Relaxed structures: In0.5625Ga0.4375P/GaAs0.5625P0.4375 on GaAs(110)

Each layer is strained to the substrate's lattice, and an alloy is one quasirandom cell.

A superlattice of the two layers (As18Ga46In18P46), relaxed in r2SCAN:
128
Lattice="7.9917 0 0 0 11.302 0 0 0 31.7207" pbc="T T T"
P 2.084 4.205 0.929
P 5.997 9.738 0.926
P 1.991 9.776 0.908
P 5.898 4.131 1.032
Ga 4.01 5.579 0.989
In 7.968 5.614 0.965
In 4.013 11.257 1.024
In 7.968 11.297 0.969
P 7.888 1.477 3.014
Ga 5.937 2.799 3.042
In 2.066 8.411 3.024
P 4.098 1.328 3.143
In 2.049 2.816 3.059
P 3.997 6.782 3.056
P 0.008 6.996 3.058
In 5.936 8.402 3.073
P 2.111 9.964 5.023
Ga 4.035 0.014 5.107
In 7.957 0.016 5.079
P 5.899 4.093 5.05
Ga 4.037 5.54 5.093
In 7.958 5.55 5.092
P 2.098 4.209 5.172
P 5.883 9.844 5.174
P 3.998 1.444 6.996
Ga 5.947 2.802 7.049
In 2.056 8.412 7.024
P 0.004 1.583 7.066
Ga 2.052 2.817 7.059
P 4.106 6.901 7.065
P 7.887 7.1 7.061
Ga 5.94 8.404 7.06
P 2.105 4.187 8.978
Ga 4.035 5.537 9.042
P 5.976 9.741 8.993
In 4.027 0.007 9.075
In 7.947 0.013 9.053
P 5.889 4.078 9.074
In 7.958 5.559 9.062
P 1.999 9.857 9.076
P 7.884 1.486 11.106
In 2.049 2.818 11.122
Ga 5.94 2.8 11.105
P 4.004 6.77 11.092
P 0.011 6.972 11.148
In 2.068 8.399 11.117
In 5.941 8.394 11.138
P 4.105 1.341 11.222
P 5.905 4.089 13.105
Ga 4.041 5.541 13.14
P 2.109 9.971 13.094
Ga 4.041 0.012 13.185
In 7.96 0.017 13.157
P 2.097 4.197 13.249
In 7.957 5.558 13.212
P 5.896 9.846 13.232
P 4.007 1.402 15.115
Ga 2.038 2.778 15.129
Ga 5.963 2.779 15.088
P 4.106 6.985 15.058
In 2.037 8.453 15.105
P 7.988 1.509 15.198
P 7.883 7.113 15.197
Ga 5.954 8.48 15.166
Ga 4.014 5.699 17.04
Ga 4.057 0.053 17.054
Ga 7.925 0.059 17.069
As 2.002 4.291 17.057
As 5.986 4.254 17.07
Ga 7.969 5.702 17.071
P 5.983 9.945 17.065
As 2 10.023 17.175
Ga 1.994 2.86 19.041
As 4.011 7.145 19.038
Ga 5.997 8.604 19.038
As 7.968 1.449 19.086
As 4.017 1.457 19.054
Ga 5.995 2.908 19.117
As 7.973 7.14 19.055
Ga 1.991 8.554 19.123
As 1.988 4.312 21.008
P 6.002 4.318 21.026
Ga 4.046 5.699 21.04
Ga 7.94 5.712 21.04
P 1.989 9.924 21.046
P 5.999 9.928 21.014
Ga 3.995 11.25 20.992
Ga 7.988 11.288 21.055
P 7.973 1.445 22.929
As 4.008 1.451 22.911
Ga 1.949 2.809 22.934
Ga 6.036 2.858 22.899
P 4.009 7.138 22.933
P 7.977 7.144 22.927
Ga 1.998 8.468 22.918
Ga 5.992 8.512 22.938
Ga 7.937 0.038 24.838
Ga 7.988 5.746 24.836
Ga 4.05 0.005 24.865
As 1.99 4.302 24.87
As 6 4.302 24.888
Ga 3.998 5.737 24.852
As 1.992 9.941 24.882
P 5.999 9.936 24.859
As 4.012 1.439 26.844
As 7.974 1.436 26.85
Ga 1.996 2.852 26.843
As 7.974 7.156 26.827
Ga 5.998 8.608 26.835
Ga 5.994 2.904 26.916
As 4.011 7.151 26.87
Ga 1.992 8.558 26.902
As 1.989 4.323 28.792
P 6.001 4.317 28.835
Ga 7.941 5.703 28.786
P 1.996 9.921 28.836
P 5.993 9.926 28.814
Ga 3.995 11.25 28.788
Ga 7.989 11.293 28.837
Ga 4.045 5.689 28.854
P 7.98 7.138 30.65
As 4.001 1.494 30.66
P 7.981 1.518 30.663
Ga 1.965 2.848 30.726
Ga 6.02 2.88 30.73
Ga 2.012 8.431 30.699
Ga 5.979 8.44 30.69
P 4.009 7.058 30.792
